Relaxed structures from a DFT study of a regular Si-Si bond near the interface of SiO2 on Si0.75Ge0.25(001) strained to Si

They can include metastable forms and reference structures, such as a clean host or a free molecule. Learned potentials proposed many of the starting structures, and made any amorphous part.

A reaction's end (ClGe20H7O69Si113), relaxed in HSE06:
210
Lattice="10.8886 0 0 0 10.8886 0 0.5327 0.1803 30.2467" pbc="T T T"
O 2.833 8.184 0.175
O 8.336 2.705 0.272
Si 4.408 4.116 0.649
Si 1.675 7.091 0.612
Si 3.952 9.307 0.646
Si 1.296 1.26 0.717
Si 7.259 1.559 0.77
Si 7.474 7.371 0.785
Si 9.163 9.098 0.764
Si 9.453 3.77 0.857
Si 2.828 5.413 1.864
Si 2.835 0.023 1.981
Si 8.336 5.515 1.986
Si 0.112 8.194 1.977
Si 5.598 8.194 1.954
Si 5.691 2.763 2.055
Si 8.303 10.845 2.099
Si 0.065 2.594 2.182
Si 4.225 1.397 3.324
Si 1.517 4.06 3.321
Si 4.22 6.771 3.268
Si 7.01 4.14 3.401
Si 9.716 6.8 3.382
Si 1.485 9.541 3.353
Si 6.869 9.544 3.41
Si 9.627 1.27 3.521
Si 2.893 2.754 4.709
Ge 5.549 5.44 4.746
Si 2.889 8.166 4.657
Si 8.314 8.183 4.708
Si 8.327 2.75 4.776
Ge 0.158 5.402 4.759
Ge 0.138 10.814 4.842
Ge 5.524 10.907 4.784
Ge 1.536 1.391 6.148
Ge 1.554 6.827 6.128
Ge 6.962 6.836 6.142
Si 4.174 9.495 6.135
Ge 6.947 1.404 6.171
Si 4.205 4.072 6.155
Si 9.678 4.053 6.174
Si 9.624 9.47 6.189
Si 5.565 2.753 7.541
Si 2.887 5.441 7.537
Si 8.323 5.424 7.512
Si 0.132 8.149 7.523
Si 5.562 8.193 7.521
Si 2.867 10.868 7.521
Si 8.31 10.882 7.539
Si 0.142 2.724 7.551
Si 4.203 1.377 8.859
Si 9.654 1.368 8.904
Si 1.53 4.067 8.886
Si 6.968 4.078 8.884
Si 4.222 6.83 8.898
Si 9.668 6.787 8.869
Si 1.501 9.508 8.869
Si 6.935 9.532 8.885
Si 8.316 8.16 10.204
Si 2.901 2.737 10.254
Si 8.316 2.744 10.278
Ge 5.593 5.436 10.27
Ge 11.02 5.406 10.262
Si 2.866 8.197 10.261
Ge 5.543 10.909 10.258
Ge 11.026 10.861 10.269
Si 9.635 9.47 11.611
Ge 1.553 1.372 11.665
Ge 6.908 1.417 11.693
Si 4.237 4.067 11.671
Si 9.668 4.064 11.688
Ge 1.532 6.792 11.668
Ge 6.991 6.829 11.676
Si 4.176 9.567 11.665
Si 8.274 10.822 12.939
Si 11.056 2.725 13.026
Si 10.962 8.118 12.998
Si 5.562 8.229 12.968
Si 5.546 2.789 13.145
Si 2.932 5.423 13.051
Si 8.348 5.432 13.076
Si 2.878 10.906 13.12
Si 9.633 1.293 14.223
Si 1.445 9.444 14.315
Si 6.933 9.512 14.348
Si 1.572 4.053 14.392
Si 4.273 6.884 14.353
Si 4.2 1.422 14.543
Si 6.983 4.144 14.482
Si 9.663 6.803 14.468
Si 10.9 10.755 15.573
Si 8.394 2.663 15.657
Si 2.833 8.165 15.695
Ge 11.114 5.429 15.785
Ge 5.768 5.745 15.83
Si 8.264 8.197 15.764
Ge 5.667 10.911 15.794
Si 3.015 2.961 15.945
O 1.027 0.866 16.374
Si 10.076 3.646 16.94
Si 4.068 9.64 16.997
Si 9.396 9.746 17.034
Si 7.318 1.175 17.096
Si 4.191 4.609 17.063
Si 1.812 6.596 17.127
O 2.297 2.626 17.439
Si 0.78 2.029 17.468
Ge 6.939 7.186 17.491
H 3.177 10.726 17.459
O 3.021 5.618 17.639
O 8.379 10.915 17.603
O 5.001 3.987 18.328
H 9.602 4.034 18.279
O 9.972 8.946 18.34
O 6.78 2.019 18.385
O 1.081 7.209 18.45
Si 5.374 8.616 18.621
O 11.159 1.312 18.829
Si 6.293 3.395 19.079
Si 10.59 7.684 19.145
O 7.518 4.461 19.153
O 9.573 6.413 19.176
Si 7.996 6.011 19.375
O 5.944 9.913 19.481
O 4.892 7.543 19.78
Cl 2.589 9.603 19.792
H 2.995 10.762 20.19
Si 10.795 1.373 20.397
O 5.785 3.067 20.564
O 10.917 8.219 20.635
O 9.199 1.328 20.723
O 0.568 2.728 20.938
O 4.535 0.785 21.023
O 7.763 6.296 20.969
Si 5.613 10.453 20.974
O 0.497 10.926 21.097
O 3.185 2.975 21.233
Si 4.64 7.688 21.38
Si 4.649 2.359 21.452
O 6.936 0.197 21.612
O 1.593 5.037 21.644
Si 10.769 9.51 21.598
O 3.118 7.27 21.712
Si 8.507 0.356 21.835
Si 1.731 3.418 21.809
O 5.01 9.211 21.821
O 9.177 9.773 21.77
O 5.578 6.701 22.238
Si 7.06 6.1 22.418
Si 2.361 6.128 22.556
O 6.981 4.542 22.873
O 5.161 2.555 22.972
O 0.595 9.21 23
O 8.745 0.976 23.297
O 1.484 2.895 23.311
O 3.464 5.269 23.365
O 1.381 6.798 23.637
O 7.806 6.93 23.593
Si 6.175 3.496 23.821
H 1.947 3.292 24.053
Si 0.655 8.127 24.185
O 10.07 7.715 24.63
Si 8.077 1.21 24.74
O 7.159 2.537 24.663
O 5.319 4.347 24.896
Si 3.91 5.12 24.898
Si 8.604 7.201 24.973
O 7.192 10.793 25.156
O 1.426 8.759 25.434
O 2.73 4.214 25.552
O 4.051 6.566 25.581
O 9.295 1.466 25.766
O 8.706 5.8 25.789
O 7.933 8.354 25.899
O 5.427 8.832 25.967
Si 6.875 9.554 26.159
H 2.891 10.666 26.19
O 0.749 2.694 26.411
Si 4.534 7.663 26.666
Si 2.167 9.484 26.669
Si 10.146 2.24 26.891
Si 2.025 3.575 26.857
O 9.354 3.611 27.256
Si 8.964 5.187 27.262
O 3.229 8.399 27.279
O 3.117 2.639 27.583
O 5.296 4.16 27.67
O 6.914 10.193 27.653
O 1.617 4.79 27.826
O 5.392 6.84 27.778
O 1.077 9.955 27.77
O 5.36 1.456 28
O 10.176 6.03 27.958
O 10.34 1.178 28.103
O 7.598 5.369 28.096
Si 4.565 2.835 28.267
Si 6.015 5.456 28.35
Si 6.155 0.242 28.733
Si 0.58 5.536 28.808
Si 11.023 10.764 28.802
O 9.928 9.744 29.431
O 1.392 6.73 29.531
H 7.729 7.315 29.598
O 5.118 10.201 29.559
O 7.227 0.945 29.707
O 4.407 3.141 29.849
O 10.925 4.465 29.876
H 2.378 2.386 29.994
O 5.754 5.379 29.952
O 0.973 0.346 30.094

A reaction's end (ClGe20H7O69Si113), relaxed in HSE06:
210
Lattice="10.8886 0 0 0 10.8886 0 0.5327 0.1803 30.2467" pbc="T T T"
O 2.845 8.217 0.168
O 8.345 2.738 0.27
Si 4.438 4.139 0.636
Si 1.689 7.123 0.604
Si 3.963 9.34 0.641
Si 1.308 1.297 0.705
Si 7.274 1.586 0.767
Si 7.489 7.4 0.78
Si 9.181 9.123 0.761
Si 9.457 3.804 0.86
Si 2.851 5.443 1.845
Si 5.614 8.23 1.946
Si 2.848 0.059 1.971
Si 8.347 5.55 1.989
Si 0.131 8.223 1.974
Si 5.71 2.791 2.053
Si 8.323 10.875 2.092
Si 0.081 2.632 2.172
Si 4.24 1.429 3.318
Si 1.537 4.097 3.307
Si 4.235 6.806 3.254
Si 1.503 9.578 3.343
Si 7.024 4.173 3.398
Si 9.733 6.834 3.379
Si 6.887 9.578 3.402
Si 9.643 1.31 3.507
Si 2.908 8.203 4.645
Si 2.91 2.793 4.698
Ge 5.563 5.479 4.733
Si 8.334 8.222 4.702
Ge 5.543 0.053 4.777
Si 8.347 2.787 4.769
Ge 0.18 5.439 4.75
Ge 0.158 10.859 4.821
Ge 1.55 1.432 6.133
Si 4.223 4.113 6.14
Ge 1.574 6.867 6.118
Ge 6.977 6.871 6.129
Si 4.192 9.531 6.127
Ge 6.968 1.441 6.162
Si 9.697 4.093 6.163
Si 9.65 9.522 6.168
Si 0.162 2.767 7.54
Si 5.587 2.797 7.523
Si 2.911 5.483 7.525
Si 8.341 5.466 7.498
Si 0.159 8.209 7.5
Si 5.582 8.227 7.512
Si 2.88 10.91 7.504
Si 8.339 10.923 7.527
Si 4.216 1.424 8.83
Si 9.679 6.861 8.828
Si 9.678 1.414 8.896
Si 1.55 4.115 8.869
Si 6.987 4.118 8.874
Si 4.246 6.864 8.895
Si 1.531 9.549 8.867
Si 6.966 9.567 8.865
Ge 5.565 0.06 10.206
Si 2.928 2.785 10.234
Ge 11.046 5.503 10.198
Si 8.328 8.194 10.205
Si 8.334 2.788 10.269
Ge 5.617 5.471 10.272
Si 2.908 8.241 10.264
Ge 11.046 10.901 10.26
Ge 1.596 1.406 11.637
Si 9.684 4.188 11.604
Si 9.644 9.518 11.602
Ge 6.898 1.446 11.659
Si 4.254 4.107 11.674
Ge 1.552 6.843 11.656
Ge 7.005 6.86 11.697
Si 4.261 9.599 11.65
Si 11.102 2.874 12.875
Si 8.248 10.854 12.917
Si 2.963 5.488 13.047
Si 10.994 8.185 12.985
Si 5.613 8.269 13.027
Si 5.562 2.811 13.14
Si 8.368 5.465 13.095
Si 2.969 10.941 13.076
Si 9.6 1.511 13.967
Si 1.604 4.082 14.337
Si 1.541 9.502 14.261
Si 4.274 6.939 14.405
Si 7 9.531 14.444
Si 6.991 4.14 14.497
Si 9.706 6.857 14.458
Si 4.254 1.423 14.564
Si 10.926 0.108 15.143
Si 8.408 2.622 15.645
Ge 11.135 5.441 15.711
H 9.795 10.181 15.681
Ge 5.758 5.727 15.847
Si 2.786 8.187 15.774
Si 3 2.955 15.905
Si 8.341 8.172 15.878
Ge 5.673 10.888 15.895
O 0.745 1.101 16.202
Si 10.011 3.75 16.89
Si 4.171 4.577 17.064
Si 4.069 9.588 17.111
Si 7.419 1.073 17.159
Si 1.748 6.544 17.171
Si 0.685 2.146 17.429
O 2.25 2.598 17.369
Ge 6.997 7.056 17.547
Si 9.368 9.455 17.507
O 2.997 5.585 17.649
Cl 0.553 9.691 17.65
O 8.503 10.834 17.734
H 3.224 10.581 17.832
H 9.435 4.207 18.151
O 4.998 3.884 18.287
O 6.831 1.939 18.409
O 0.881 6.975 18.487
Si 5.398 8.484 18.657
O 11.131 1.455 18.814
O 9.357 8.467 18.827
Si 6.252 3.284 19.099
O 7.465 4.338 19.268
Si 10.477 7.383 19.376
Si 7.972 5.862 19.487
O 9.596 6.029 19.52
O 5.95 9.78 19.522
O 4.758 7.467 19.785
Si 10.837 1.238 20.378
O 5.708 2.962 20.563
O 9.245 1.122 20.719
O 11.041 8.023 20.75
O 0.609 10.711 20.852
O 7.59 6.31 21.005
Si 5.6 10.33 21.011
O 4.568 0.678 21.07
O 0.551 2.522 21.111
O 3.153 2.861 21.304
Si 4.513 7.598 21.387
Si 4.617 2.24 21.491
Si 10.895 9.399 21.595
O 1.521 4.897 21.704
O 2.981 7.19 21.682
O 6.981 10.836 21.654
O 4.881 9.119 21.813
Si 8.548 0.198 21.863
Si 1.711 3.283 21.913
O 9.317 9.664 21.862
O 5.429 6.623 22.28
Si 6.93 6.07 22.459
Si 2.268 6.041 22.568
O 6.922 4.501 22.869
O 5.16 2.466 23
O 0.766 9.206 23.002
O 8.739 0.919 23.288
O 1.519 2.808 23.438
O 3.41 5.235 23.377
O 7.643 6.913 23.643
O 1.297 6.72 23.655
Si 6.15 3.442 23.829
H 1.972 3.264 24.151
Si 0.62 8.092 24.163
O 9.964 7.782 24.423
Si 8.094 1.194 24.733
O 7.174 2.521 24.663
O 5.288 4.304 24.892
Si 3.9 5.114 24.897
Si 8.565 7.214 24.936
O 7.21 10.787 25.174
O 1.291 8.626 25.513
O 2.723 4.239 25.588
O 4.081 6.57 25.552
O 9.322 1.476 25.743
O 8.777 5.824 25.75
O 7.942 8.347 25.922
O 5.436 8.844 25.975
H 2.808 10.586 26.03
Si 6.888 9.552 26.175
O 0.762 2.706 26.443
Si 2.118 9.442 26.635
Si 4.536 7.668 26.65
Si 10.149 2.253 26.884
Si 2.037 3.583 26.891
O 9.354 3.628 27.236
Si 8.991 5.211 27.23
O 3.219 8.396 27.248
O 3.141 2.642 27.592
O 5.322 4.172 27.661
O 6.934 10.193 27.669
O 5.381 6.85 27.775
O 1.099 9.991 27.768
O 1.647 4.793 27.871
O 10.204 6.045 27.935
O 5.394 1.473 27.986
O 7.615 5.417 28.044
O 10.324 1.19 28.099
Si 4.595 2.847 28.261
Si 6.036 5.475 28.331
Si 6.176 0.259 28.732
Si 0.594 5.565 28.811
Si 11.033 10.79 28.795
O 9.949 9.759 29.428
O 1.397 6.77 29.526
H 7.751 7.337 29.593
O 5.126 10.233 29.555
O 7.244 0.966 29.708
O 4.442 3.155 29.844
O 10.922 4.51 29.884
O 5.797 5.39 29.938
H 2.394 2.424 29.985
O 0.98 0.387 30.084
